Relaxed structures: In0.9375Ga0.0625As/In0.25Al0.75As0.25Sb0.75 on InAs(001)

Each layer is strained to the substrate's lattice, and an alloy is one quasirandom cell.

A superlattice of the two layers (Al17As32GaIn30Sb16), relaxed in r2SCAN:
96
Lattice="8.6069 0 0 0 8.6069 0 0 0 36.6011" pbc="T T T"
In 4.344 4.311 0.634
In 4.291 8.589 0.59
In 8.575 4.32 0.821
In 0.03 8.582 0.767
As 2.208 0.009 2.233
As 2.203 4.286 2.216
As 6.416 8.588 2.193
As 6.406 4.314 2.277
In 6.431 2.126 3.746
In 2.184 6.446 3.737
In 2.183 2.154 3.787
In 6.429 6.473 3.767
As 0.009 6.455 5.239
As 4.329 2.148 5.333
As 8.589 2.148 5.276
As 4.299 6.456 5.299
In 4.329 4.321 6.835
In 8.584 4.323 6.798
In 4.325 8.586 6.833
In 8.587 8.585 6.794
As 2.144 0.001 8.293
As 2.144 4.302 8.306
As 6.465 4.404 8.395
As 6.465 8.508 8.383
In 2.149 2.142 9.814
In 6.458 2.147 9.815
In 2.15 6.465 9.812
Ga 6.459 6.463 9.813
As 4.405 6.474 11.239
As 8.507 6.475 11.236
As 0 2.136 11.326
As 4.303 2.137 11.328
In 4.309 4.328 12.785
In 8.6 4.329 12.77
In 4.338 8.587 12.85
In 8.571 8.587 12.839
As 2.141 4.33 14.296
As 6.464 4.3 14.286
As 2.143 8.59 14.341
As 6.462 0.011 14.432
In 2.133 2.17 15.835
In 6.471 2.227 15.893
In 2.133 6.446 15.874
In 6.469 6.39 15.859
As 0.017 2.264 17.444
As 4.283 2.271 17.374
As 4.311 6.354 17.363
As 8.593 6.361 17.429
In 4.383 0.004 18.754
Al 0.085 4.325 18.848
Al 4.221 4.323 18.77
In 8.5 0.001 18.862
As 2.194 4.404 20.227
Sb 6.415 4.291 20.297
Sb 2.185 8.525 20.402
As 6.389 0.011 20.462
Al 6.337 2.085 21.83
In 2.247 2.287 21.837
Al 2.272 6.321 21.826
Al 6.337 6.518 21.79
Sb 8.589 6.437 23.238
As 4.327 6.433 23.268
As 4.401 2.155 23.376
Sb 8.512 2.153 23.357
Al 4.358 4.319 24.666
Al 4.329 8.575 24.671
Al 8.565 4.332 24.831
Al 8.593 8.564 24.832
Sb 2.194 4.376 26.232
Sb 6.416 4.313 26.341
Sb 2.196 8.52 26.265
Sb 6.421 8.598 26.376
In 2.162 2.149 27.915
Al 6.444 2.191 27.923
Al 2.169 6.442 27.896
Al 6.443 6.42 27.917
Sb 4.307 6.369 29.455
Sb 8.605 6.378 29.457
Sb 4.385 2.246 29.565
Sb 8.525 2.239 29.573
In 4.415 8.576 31.133
Al 0.076 4.35 31.183
Al 4.229 4.347 31.15
In 8.466 8.574 31.194
As 2.182 4.409 32.565
Sb 6.427 4.325 32.673
Sb 2.169 8.517 32.73
As 6.403 8.587 32.858
Al 6.345 2.086 34.181
In 2.238 2.282 34.171
Al 2.262 6.32 34.173
Al 6.345 6.515 34.22
Sb 0.016 6.423 35.62
As 4.291 6.423 35.615
As 4.395 2.168 35.681
Sb 8.514 2.172 35.693
